Relaxed structures from a DFT study of Cu on Ga's site in GaP (F-43m)

They can include metastable forms and reference structures, such as a clean host or a free molecule. Learned potentials proposed many of the starting structures, and made any amorphous part.

A periodic cell (CuGa127P128, net moment 2 μB), relaxed in DD-r2SCAN (10.7% exact exchange):
256
Lattice="-10.8878 10.8878 10.8878 10.8878 -10.8878 10.8878 10.8878 10.8878 -10.8878" pbc="T T T"
P 9.525 9.526 -6.814
Ga 8.166 8.167 -5.45
Ga 5.444 5.444 -5.444
P 6.808 4.085 -4.085
P 12.248 4.088 -4.088
P 4.085 6.809 -4.085
P 9.528 6.808 -4.087
P 6.807 9.528 -4.087
P 4.088 12.248 -4.088
Ga 5.447 2.727 -2.722
Ga 10.887 2.726 -2.724
Ga 16.333 2.719 -2.719
Ga 2.727 5.447 -2.722
Ga 8.168 5.447 -2.723
Ga 13.609 5.446 -2.725
Ga 5.447 8.169 -2.723
Ga 10.889 8.168 -2.725
Ga 2.725 10.887 -2.724
Ga 8.167 10.889 -2.725
Ga 5.446 13.609 -2.725
Ga 2.719 16.334 -2.719
P 6.806 1.363 -1.361
P 12.248 1.364 -1.362
P 4.105 4.105 -1.364
P 9.528 4.086 -1.361
P 14.97 4.083 -1.362
P 1.362 6.807 -1.361
P 6.814 6.815 -1.362
P 12.249 6.806 -1.362
P 4.085 9.529 -1.361
P 9.529 9.53 -1.362
P 1.363 12.248 -1.362
P 6.806 12.249 -1.362
P 4.083 14.971 -1.362
P 1.359 1.36 -1.282
Ga 5.443 0.004 0.002
Ga 10.887 0 0
Ga 16.331 -0.004 0.002
Ga 2.741 2.741 -0.021
Ga 8.166 2.724 0
Ga 13.608 2.724 0.001
Ga 0.003 5.444 0.002
Ga 10.888 5.447 0.001
Ga 5.457 5.457 0.001
Ga 2.724 8.167 0
Ga 8.171 8.172 0.002
Ga -0.001 10.888 0
Ga 5.446 10.888 0.001
Ga 2.723 13.609 0.001
P 1.313 -1.314 1.317
P -1.314 1.313 1.317
P 6.806 -1.361 1.36
P 12.247 -1.362 1.362
P 4.087 1.372 1.356
P 9.527 1.362 1.362
P 14.968 1.361 1.36
P 1.371 4.087 1.356
P 6.809 4.087 1.362
P 12.248 4.086 1.364
P -1.361 6.807 1.36
P 4.087 6.81 1.362
P 9.529 6.808 1.364
P 1.362 9.528 1.362
P 6.808 9.529 1.364
P -1.363 12.248 1.362
P 4.086 12.249 1.364
P 1.36 14.969 1.36
Ga 5.44 -2.719 2.718
Ga 10.887 -2.724 2.724
Ga 2.701 0.006 2.686
Ga 8.166 -0.001 2.722
Ga 13.608 0.001 2.722
Ga 19.073 -0.006 2.686
Ga 0.005 2.702 2.686
Ga 5.446 2.724 2.72
Ga 10.887 2.724 2.724
Ga 16.335 2.719 2.718
Ga -2.719 5.44 2.718
Ga 2.724 5.447 2.72
Ga 8.168 5.447 2.725
Ga 13.609 5.447 2.726
Ga -0.001 8.167 2.722
Ga 5.446 8.168 2.725
Ga 10.887 8.168 2.728
Ga -2.725 10.888 2.724
Ga 2.724 10.888 2.724
Ga 8.168 10.888 2.728
Ga 0 13.609 2.722
Ga 5.446 13.61 2.726
Ga 2.718 16.335 2.718
Ga -0.006 19.074 2.686
P 6.802 -4.082 4.082
P 12.247 -4.086 4.087
P 4.071 -1.356 4.066
P 9.527 -1.362 4.084
P 14.969 -1.361 4.081
P 1.361 1.362 4.074
P 6.806 1.361 4.081
P 12.248 1.362 4.084
P 17.703 1.356 4.066
P -1.357 4.072 4.066
P 4.084 4.084 4.081
P 9.527 4.086 4.087
P 14.973 4.082 4.082
P -4.083 6.803 4.082
P 1.361 6.806 4.081
P 6.805 6.806 4.085
P 12.249 6.809 4.092
P -1.362 9.527 4.084
P 4.085 9.528 4.087
P 9.528 9.528 4.091
P -4.086 12.248 4.087
P 1.361 12.248 4.084
P 6.809 12.249 4.092
P -1.362 14.969 4.081
P 4.082 14.973 4.082
P 1.355 17.704 4.066
Ga 5.444 -5.444 5.444
Ga 2.717 -2.718 5.432
Ga 8.164 -2.722 5.444
Ga 13.609 -2.721 5.444
Ga -0.001 0 5.432
Ga 5.436 0.002 5.434
Ga 10.887 0 5.445
Ga 16.338 -0.002 5.434
Ga -2.718 2.718 5.432
Ga 2.72 2.721 5.438
Ga 8.165 2.721 5.444
Ga 13.61 2.722 5.444
Ga -5.445 5.444 5.444
Ga 0.002 5.437 5.434
Ga 5.443 5.444 5.444
Ga -2.722 8.165 5.444
Ga 2.721 8.166 5.444
Ga -0.001 10.888 5.445
Ga -2.722 13.61 5.444
Ga 2.721 13.611 5.444
Ga -0.003 16.339 5.434
Ga 10.888 -5.448 5.452
Ga 10.887 5.449 5.452
Ga 8.165 8.166 5.451
Ga -5.449 10.888 5.452
Ga 5.448 10.887 5.452
P 6.806 -6.806 6.809
P 12.251 -6.809 6.815
P 4.08 -4.08 6.799
P 9.526 -4.083 6.807
P 1.359 -1.36 6.799
P 6.799 -1.36 6.799
P 12.248 -1.36 6.805
P -1.36 1.36 6.799
P 4.079 1.36 6.801
P 9.526 1.36 6.805
P -4.081 4.08 6.799
P 1.359 4.08 6.801
P 6.802 4.079 6.803
P 12.249 4.083 6.807
P -6.807 6.806 6.809
P -1.361 6.799 6.799
P 4.078 6.802 6.803
P 9.524 6.809 6.816
P -4.084 9.526 6.807
P 1.36 9.527 6.805
P 6.808 9.524 6.816
P -1.361 12.249 6.805
P 4.082 12.249 6.807
P -6.809 12.252 6.815
Ga 10.912 -8.185 8.199
Ga 8.168 -5.446 8.169
Ga 5.441 -2.721 8.163
Ga 10.888 -2.721 8.167
Ga 2.719 -0.001 8.163
Ga 8.162 0.001 8.164
Ga -0.002 2.72 8.163
Ga 5.44 2.719 8.164
Ga 10.887 2.721 8.167
Ga -2.722 5.441 8.163
Ga 2.719 5.441 8.164
Ga 8.16 5.441 8.166
Ga -5.447 8.169 8.169
Ga 0 8.162 8.164
Ga 5.44 8.161 8.166
Ga 10.863 8.185 8.2
Ga -8.185 10.912 8.199
Ga -2.722 10.888 8.167
Ga 2.721 10.887 8.167
Ga 8.184 10.864 8.2
P 9.533 -6.807 9.53
P 6.804 -4.083 9.526
P 4.081 -1.361 9.526
P 9.524 -1.36 9.526
P 1.357 1.358 9.525
P 6.801 1.359 9.527
P -1.362 4.082 9.526
P 4.073 4.073 9.526
P 9.525 4.081 9.527
P -4.083 6.805 9.526
P 1.359 6.802 9.527
P 6.782 6.783 9.524
P 12.242 6.807 9.53
P -6.808 9.533 9.53
P -1.361 9.524 9.526
P 4.08 9.525 9.527
P 6.806 12.243 9.53
P 9.528 9.528 9.606
Ga 8.189 -8.189 10.883
Ga 5.449 -5.45 10.885
Ga 2.723 -2.723 10.888
Ga 8.163 -2.721 10.889
Ga -0.001 0 10.889
Ga 5.441 0 10.889
Ga -2.724 2.723 10.888
Ga 2.716 2.716 10.889
Ga 8.163 2.721 10.888
Ga -5.45 5.45 10.885
Ga -0.001 5.441 10.889
Ga 5.43 5.431 10.889
Ga 10.883 5.444 10.89
Ga 8.146 8.147 10.867
Ga -8.19 8.189 10.883
Ga -2.721 8.164 10.889
Ga 2.72 8.164 10.888
P 6.816 -6.816 12.246
P 6.8 4.078 12.25
P -6.817 6.816 12.246
P 4.078 6.8 12.25
P 9.515 6.801 12.244
P 6.8 9.516 12.244
P 4.086 -4.087 12.251
P 1.361 -1.362 12.252
P 6.801 -1.361 12.251
P -1.362 1.362 12.252
P 4.079 1.359 12.252
P -4.087 4.087 12.251
P 1.358 4.08 12.252
P -1.361 6.802 12.251
Ga 5.441 -2.722 13.614
Ga 2.719 0 13.616
Ga -0.001 2.72 13.616
Ga 5.441 2.719 13.612
Ga -2.722 5.441 13.614
Ga 2.719 5.441 13.612
Ga 8.163 5.441 13.608
Ga 5.44 8.163 13.608
P 4.078 -1.361 14.98
P 1.359 1.359 14.979
P -1.362 4.079 14.98
P 4.081 4.082 14.973
P 6.803 6.804 14.969
Ga 2.713 -2.714 16.35
Ga -0.001 0 16.347
Ga -2.714 2.714 16.35
Ga 2.722 2.722 16.338
P 1.352 -1.353 17.722
P -1.353 1.353 17.722
Cu 0 0 21.698

A periodic cell (CuGa127P128, charge -1, net moment 1 μB), relaxed in DD-r2SCAN (10.7% exact exchange):
256
Lattice="-10.8878 10.8878 10.8878 10.8878 -10.8878 10.8878 10.8878 10.8878 -10.8878" pbc="T T T"
Ga 10.888 10.881 -10.881
P 9.523 12.244 -9.524
Ga 10.888 8.166 -8.166
P 12.254 6.808 -6.808
P 9.521 9.523 -6.808
Ga 10.888 5.451 -5.451
Ga 10.887 10.881 -5.451
Ga 8.154 8.164 -5.448
Ga 8.157 13.602 -5.449
P 6.798 4.085 -4.085
P 12.252 4.094 -4.093
P 9.523 6.807 -4.088
P 6.791 9.525 -4.09
P 9.523 12.238 -4.093
P 6.802 14.968 -4.087
Ga 5.447 2.719 -2.718
Ga 10.89 2.734 -2.734
Ga 16.335 2.725 -2.725
Ga 2.722 5.439 -2.721
Ga 8.162 5.445 -2.725
Ga 13.618 5.449 -2.73
Ga 5.43 8.162 -2.729
Ga 10.888 8.166 -2.727
Ga 8.157 10.883 -2.73
Ga 5.44 13.606 -2.725
Ga 2.725 16.333 -2.719
P 6.811 1.36 -1.36
P 12.249 1.381 -1.381
P 17.686 1.358 -1.358
P 4.085 4.08 -1.357
P 9.526 4.087 -1.366
P 14.973 4.087 -1.364
P 1.36 6.803 -1.359
P 6.799 6.806 -1.365
P 12.251 6.806 -1.367
P 4.08 9.527 -1.36
P 9.524 9.525 -1.367
P 6.802 12.245 -1.364
P 1.362 12.254 -1.357
P 4.089 14.973 -1.358
P 1.365 17.695 -1.356
P 1.364 1.35 -1.35
Ga 5.472 -0.013 0.013
Ga 10.911 0.009 -0.009
Ga 16.314 -0.001 0.001
Ga 2.73 2.714 0.005
Ga 8.173 2.72 0.004
Ga 13.609 2.723 -0.005
Ga 19.05 2.719 0.001
Ga 0.002 5.44 0.001
Ga 5.445 5.442 0.002
Ga 10.89 5.444 -0.004
Ga 2.72 8.164 0
Ga 8.163 8.165 -0.004
Ga -0.002 10.892 0.001
Ga 5.442 10.886 -0.002
Ga 10.886 10.887 -0.004
Ga 2.725 13.613 0.002
Ga -0.001 16.339 0.007
P 1.366 -1.365 1.365
P 6.846 -1.368 1.368
P 12.157 -1.374 1.374
P 17.676 -1.363 1.364
P 4.097 1.354 1.363
P 9.533 1.363 1.355
P 14.951 1.354 1.364
P 1.363 4.077 1.363
P 6.808 4.084 1.361
P 12.248 4.085 1.359
P 17.687 4.079 1.362
P -1.361 6.802 1.362
P 4.082 6.804 1.362
P 9.527 6.806 1.359
P 1.361 9.529 1.362
P 6.805 9.526 1.361
P -1.364 12.255 1.363
P 4.088 12.253 1.362
P 1.365 14.976 1.364
P -1.367 17.696 1.365
Ga 5.476 -2.722 2.722
Cu 10.888 -2.722 2.722
Ga 16.299 -2.722 2.722
Ga 2.733 -0.005 2.724
Ga 13.549 -0.027 2.694
Ga 19.042 -0.005 2.72
Ga 0 2.716 2.722
Ga 5.457 2.714 2.726
Ga 10.888 2.718 2.722
Ga 16.318 2.714 2.718
Ga 2.724 5.44 2.723
Ga 8.168 5.444 2.724
Ga 13.607 5.444 2.721
Ga 0 8.166 2.722
Ga 5.444 8.166 2.722
Ga 10.888 8.166 2.722
Ga -2.724 10.892 2.723
Ga 2.724 10.892 2.721
Ga 8.168 10.888 2.721
Ga 0 13.616 2.722
Ga 5.457 13.618 2.718
Ga 2.733 16.336 2.72
Ga 8.227 -0.027 2.75
P 6.846 -4.076 4.077
P 12.157 -4.07 4.07
P 17.676 -4.08 4.081
P 4.099 -1.363 4.081
P 9.618 -1.374 4.07
P 14.93 -1.368 4.077
P 1.365 1.356 4.081
P 6.824 1.354 4.08
P 12.242 1.363 4.089
P 17.679 1.354 4.081
P -1.364 4.077 4.082
P 4.088 4.079 4.082
P 9.527 4.085 4.085
P 14.967 4.084 4.083
P -4.083 6.804 4.082
P 1.361 6.802 4.083
P 6.805 6.806 4.084
P 12.248 6.806 4.086
P -1.361 9.529 4.083
P 4.082 9.528 4.082
P 9.527 9.526 4.086
P 6.808 12.248 4.083
P 1.363 12.255 4.082
P -1.365 14.976 4.081
P 4.097 14.978 4.082
Ga 5.472 -5.431 5.431
Ga 16.314 -5.443 5.444
Ga 13.549 -2.75 5.417
Ga 2.733 -2.72 5.439
Ga 8.227 -2.694 5.417
Ga 5.461 -0.001 5.444
Ga 16.303 -0.013 5.431
Ga 2.725 2.719 5.443
Ga 8.166 2.723 5.449
Ga 13.602 2.72 5.441
Ga -0.002 5.44 5.444
Ga 5.442 5.445 5.446
Ga 10.886 5.444 5.448
Ga 16.33 5.442 5.443
Ga -2.72 8.164 5.445
Ga 2.72 8.167 5.444
Ga 8.163 8.167 5.448
Ga -5.443 10.886 5.446
Ga 0.002 10.892 5.444
Ga 5.445 10.89 5.443
Ga -2.726 13.613 5.443
Ga 2.73 13.618 5.439
Ga 10.911 -5.453 5.454
Ga 10.864 0.009 5.454
P 6.811 -6.804 6.804
P 12.249 -6.825 6.825
P 4.097 -4.081 6.798
P 9.533 -4.089 6.807
P 14.951 -4.08 6.798
P 1.365 -1.363 6.8
P 6.824 -1.364 6.798
P 12.242 -1.355 6.807
P 4.089 1.359 6.803
P 9.526 1.381 6.825
P 14.964 1.36 6.804
P 1.362 4.078 6.801
P 6.802 4.087 6.808
P 12.25 4.087 6.81
P -6.8 6.806 6.809
P -1.361 6.803 6.803
P 4.08 6.805 6.804
P 9.524 6.806 6.811
P -4.08 9.527 6.804
P 1.36 9.529 6.803
P 6.799 9.526 6.809
P -6.803 12.245 6.808
P 9.526 12.245 6.81
P -1.362 12.254 6.801
P 4.085 12.252 6.801
Ga 10.89 -8.178 8.178
Ga 8.173 -5.44 8.164
Ga 5.457 -2.718 8.158
Ga 10.888 -2.722 8.162
Ga 2.725 -0.001 8.163
Ga 8.166 0.005 8.167
Ga 13.602 -0.004 8.164
Ga -0.002 2.71 8.154
Ga 5.441 2.725 8.17
Ga 10.885 2.734 8.178
Ga -2.722 5.439 8.165
Ga 2.714 5.448 8.168
Ga 8.157 5.449 8.174
Ga -5.431 8.162 8.174
Ga 0 8.166 8.17
Ga 5.43 8.17 8.174
Ga 10.888 8.166 8.172
Ga -8.158 10.883 8.174
Ga -2.715 10.884 8.168
Ga 2.722 10.893 8.165
Ga 8.162 10.887 8.169
P 9.526 -6.81 9.531
P 6.808 -4.083 9.528
P 4.088 -1.362 9.523
P 9.527 -1.359 9.529
P 1.362 1.357 9.522
P 6.802 1.364 9.531
P -1.362 4.063 9.507
P 4.076 4.084 9.528
P 9.523 4.094 9.538
P -4.064 6.808 9.534
P 1.354 6.799 9.525
P 6.791 6.807 9.534
P -6.791 9.525 9.534
P -1.355 9.533 9.525
P 4.064 9.524 9.534
P 9.523 9.525 9.532
Ga 5.445 -5.442 10.886
Ga 2.724 -2.721 10.884
Ga 8.168 -2.721 10.888
Ga 5.442 0.002 10.89
Ga -2.722 2.721 10.883
Ga 2.714 2.724 10.892
Ga 8.157 2.73 10.893
Ga -5.427 5.444 10.889
Ga -0.024 5.434 10.879
Ga 5.415 5.457 10.901
Ga -2.661 8.137 10.915
Ga -8.155 8.164 10.893
Ga 2.661 8.194 10.915
Ga 8.154 8.168 10.893
P 4.082 -4.082 12.248
P 1.361 -1.362 12.247
P 6.805 -1.36 12.25
P -1.361 1.359 12.247
P 4.08 1.36 12.249
P 1.354 4.081 12.243
P -4.064 4.09 12.252
P 6.791 4.09 12.251
P -6.789 6.807 12.252
P -1.269 6.818 12.262
P 4.042 6.812 12.256
Ga 8.163 -5.448 13.609
Ga 5.444 -2.722 13.61
Ga 2.72 0 13.612
Ga 0 2.726 13.61
Ga 5.43 2.73 13.614
Ga 8.154 5.449 13.612
Ga -2.661 5.471 13.582
Ga 2.661 5.471 13.638
P 4.082 -1.362 14.972
P 1.36 1.359 14.973
P 6.799 1.365 14.97
P -1.355 4.081 14.977
P 4.064 4.09 14.968
Ga 2.724 -2.723 16.336
Ga 0.002 0 16.336
Ga -2.715 2.724 16.328
Ga 2.722 2.721 16.337
P 1.363 -1.362 17.699

A periodic cell (CuGa127P128, charge -2), relaxed in DD-r2SCAN (10.7% exact exchange):
256
Lattice="-10.8878 10.8878 10.8878 10.8878 -10.8878 10.8878 10.8878 10.8878 -10.8878" pbc="T T T"
Ga 10.887 8.166 -8.166
P 12.251 6.806 -6.806
P 9.524 9.525 -6.806
Ga 10.889 5.446 -5.446
Ga 8.158 8.163 -5.445
Ga 10.886 10.886 -5.446
Ga 8.16 13.605 -5.447
P 6.807 4.08 -4.08
P 12.249 4.086 -4.086
P 4.084 6.807 -4.081
P 9.525 6.804 -4.083
P 6.799 9.526 -4.086
P 9.525 12.245 -4.086
P 6.801 14.968 -4.085
Ga 5.45 2.715 -2.715
Ga 10.896 2.72 -2.72
Ga 16.338 2.729 -2.729
Ga 8.168 5.438 -2.717
Ga 13.615 5.447 -2.726
Ga 5.441 8.158 -2.724
Ga 10.887 8.166 -2.722
Ga 8.16 10.885 -2.726
Ga 5.436 13.603 -2.729
P 1.361 1.358 -1.357
P 6.81 1.356 -1.355
P 12.246 1.363 -1.363
P 17.695 1.364 -1.364
P 4.085 4.08 -1.358
P 9.527 4.078 -1.358
P 14.973 4.086 -1.364
P 6.808 6.804 -1.357
P 12.249 6.804 -1.361
P 4.079 9.526 -1.366
P 9.526 9.528 -1.361
P 6.801 12.246 -1.364
P 4.08 14.968 -1.364
P 1.361 17.692 -1.361
Ga 0.001 -0.002 0.002
Ga 5.462 -0.015 0.015
Ga 10.937 -0.037 0.037
Ga 16.324 0.004 -0.004
Ga 2.727 2.717 0.003
Ga 8.18 2.703 0.015
Ga 13.613 2.715 -0.004
Ga 5.448 5.438 0.003
Ga 10.89 5.437 0.002
Ga 2.72 8.163 -0.007
Ga 8.167 8.164 0.002
Ga 5.439 10.885 -0.005
Ga 2.719 13.605 -0.005
Ga -0.002 16.334 0.002
P 1.363 -1.362 1.363
P 6.825 -1.365 1.365
P 12.199 -1.41 1.411
P 17.685 -1.361 1.361
P 9.53 1.34 1.365
P -1.363 1.361 1.361
P 4.088 1.358 1.362
P 14.972 1.363 1.363
P 1.361 4.083 1.36
P 6.807 4.078 1.362
P 12.248 4.076 1.361
P -1.36 6.806 1.358
P 4.082 6.804 1.36
P 9.528 6.802 1.363
P 1.359 9.525 1.358
P 6.804 9.528 1.361
P -1.362 12.249 1.36
P 4.079 12.245 1.36
P 1.361 14.971 1.361
P 6.802 14.969 1.363
P -1.364 17.694 1.363
Ga 5.467 -2.722 2.722
Cu 10.887 -2.722 2.722
Ga 16.307 -2.722 2.722
Ga 2.728 -0.002 2.725
Ga 13.572 -0.037 2.672
Ga 19.046 -0.002 2.719
Ga -0.001 2.722 2.722
Ga 5.445 2.72 2.731
Ga 10.887 2.698 2.722
Ga 16.329 2.72 2.714
Ga -2.721 5.446 2.72
Ga 2.719 5.446 2.724
Ga 8.167 5.437 2.725
Ga 13.607 5.437 2.719
Ga -0.001 8.166 2.722
Ga 5.443 8.166 2.722
Ga 10.887 8.166 2.722
Ga -2.721 10.886 2.724
Ga 2.719 10.886 2.72
Ga 8.167 10.895 2.719
Ga -0.001 13.61 2.722
Ga 5.445 13.612 2.714
Ga 2.728 16.333 2.719
Ga 8.202 -0.037 2.772
P 12.199 -4.034 4.034
P 9.576 -1.41 4.034
P 6.825 -4.079 4.079
P 17.685 -4.083 4.083
P 4.09 -1.361 4.083
P 14.949 -1.365 4.079
P 12.244 1.34 4.079
P 1.361 1.361 4.084
P 6.802 1.363 4.081
P 17.687 1.358 4.082
P -1.362 4.083 4.084
P 4.079 4.086 4.084
P 9.526 4.076 4.083
P 14.967 4.078 4.082
P -4.084 6.804 4.084
P 1.359 6.806 4.086
P 6.804 6.804 4.084
P 12.247 6.802 4.082
P -1.36 9.525 4.086
P 4.082 9.527 4.084
P 9.528 9.53 4.082
P -4.08 12.245 4.084
P 1.361 12.249 4.084
P 6.807 12.254 4.082
P -1.363 14.971 4.084
P 4.088 14.974 4.082
Ga 5.462 -5.429 5.429
Ga 10.937 -5.407 5.407
Ga 16.324 -5.448 5.448
Ga 13.572 -2.771 5.407
Ga 2.728 -2.719 5.442
Ga 8.202 -2.672 5.407
Ga 5.451 0.004 5.448
Ga 10.838 -0.037 5.407
Ga 16.312 -0.015 5.429
Ga 2.719 2.727 5.45
Ga 8.161 2.715 5.448
Ga 13.594 2.703 5.429
Ga 5.439 5.447 5.45
Ga 10.884 5.437 5.442
Ga 16.327 5.438 5.441
Ga 8.167 8.168 5.442
Ga 13.607 8.164 5.442
Ga -5.44 10.885 5.45
Ga 5.448 10.893 5.441
Ga -2.72 13.605 5.45
Ga 2.727 13.614 5.441
Ga -0.004 5.446 5.451
Ga -2.721 8.163 5.451
Ga 2.72 8.169 5.451
Ga 0.003 10.886 5.451
P 6.81 -6.8 6.8
P 12.246 -6.807 6.807
P 4.088 -4.082 6.802
P 9.53 -4.079 6.784
P 1.361 -1.36 6.805
P 6.802 -1.363 6.807
P 12.244 -1.365 6.784
P 4.08 1.364 6.808
P 9.528 1.363 6.807
P 14.965 1.356 6.8
P 1.359 4.086 6.81
P 6.801 4.086 6.808
P 12.247 4.078 6.802
P -1.361 6.805 6.812
P 4.079 6.806 6.81
P 9.526 6.804 6.805
P 14.967 6.804 6.802
P -4.081 9.526 6.81
P 1.36 9.527 6.812
P 6.808 9.528 6.802
P -6.803 12.246 6.808
P -1.36 12.246 6.81
P 4.085 12.252 6.803
Ga 8.18 -5.429 8.147
Ga 10.887 -2.722 8.142
Ga 13.594 -0.015 8.147
Ga 10.896 -8.164 8.164
Ga 13.613 -5.448 8.159
Ga 5.445 -2.714 8.164
Ga 2.719 0.006 8.171
Ga 8.161 0.004 8.159
Ga -0.009 2.724 8.168
Ga 5.436 2.729 8.173
Ga 10.879 2.72 8.164
Ga -2.727 5.44 8.173
Ga 8.16 5.447 8.171
Ga 13.606 5.438 8.162
Ga 2.706 5.459 8.185
Ga -5.442 8.158 8.168
Ga -0.001 8.166 8.19
Ga 5.441 8.174 8.168
Ga 10.887 8.166 8.166
Ga -8.161 10.885 8.171
Ga -2.708 10.873 8.185
Ga 2.726 10.892 8.173
Ga 8.168 10.893 8.161
P 9.527 -6.802 9.522
P 6.807 -4.082 9.522
P 12.248 -4.083 9.52
P 4.079 -1.36 9.53
P 9.526 -1.361 9.52
P 1.359 1.366 9.53
P 6.801 1.364 9.53
P 12.247 1.358 9.522
P -1.36 4.081 9.525
P 4.077 4.088 9.532
P 9.525 4.086 9.531
P -4.086 6.807 9.525
P 1.356 6.809 9.548
P 6.799 6.806 9.53
P -6.8 9.526 9.53
P -1.358 9.523 9.548
P 4.084 9.525 9.525
P 9.525 9.527 9.527
Ga 8.168 -8.161 10.882
Ga 5.448 -5.441 10.882
Ga 10.89 -5.442 10.881
Ga 2.719 -2.72 10.89
Ga 8.167 -2.719 10.881
Ga -0.004 0.007 10.89
Ga 5.439 0.006 10.891
Ga 10.884 -0.002 10.881
Ga -2.727 2.729 10.884
Ga 2.706 2.741 10.903
Ga 8.16 2.727 10.891
Ga -5.437 5.44 10.884
Ga -0.05 5.481 10.925
Ga 5.424 5.459 10.903
Ga -2.686 8.116 10.925
Ga -8.159 8.163 10.89
Ga 2.684 8.215 10.925
Ga 8.158 8.169 10.89
P 6.808 -6.801 12.248
P 4.082 -4.084 12.248
P 6.804 -1.36 12.248
P -1.361 1.368 12.249
P -6.798 6.805 12.249
P 1.359 -1.358 12.25
P 4.079 1.366 12.25
P 1.356 4.104 12.253
P 6.799 4.086 12.25
P 4.061 6.809 12.253
P -1.312 6.854 12.298
Ga 5.443 -2.722 13.61
Ga 2.72 0.007 13.613
Ga -0.001 2.746 13.61
Ga 5.441 2.724 13.618
Ga 8.158 5.446 13.613
Ga -2.686 5.481 13.56
Ga 2.684 5.481 13.659
P 4.082 -1.36 14.971
P 1.36 1.368 14.971
P -1.358 4.104 14.967
P 4.084 4.081 14.969
Ga 0.003 0.007 16.33
Ga -2.708 2.741 16.317
Ga 2.726 2.729 16.336
P 1.361 -1.36 17.693
P -1.36 1.366 17.69
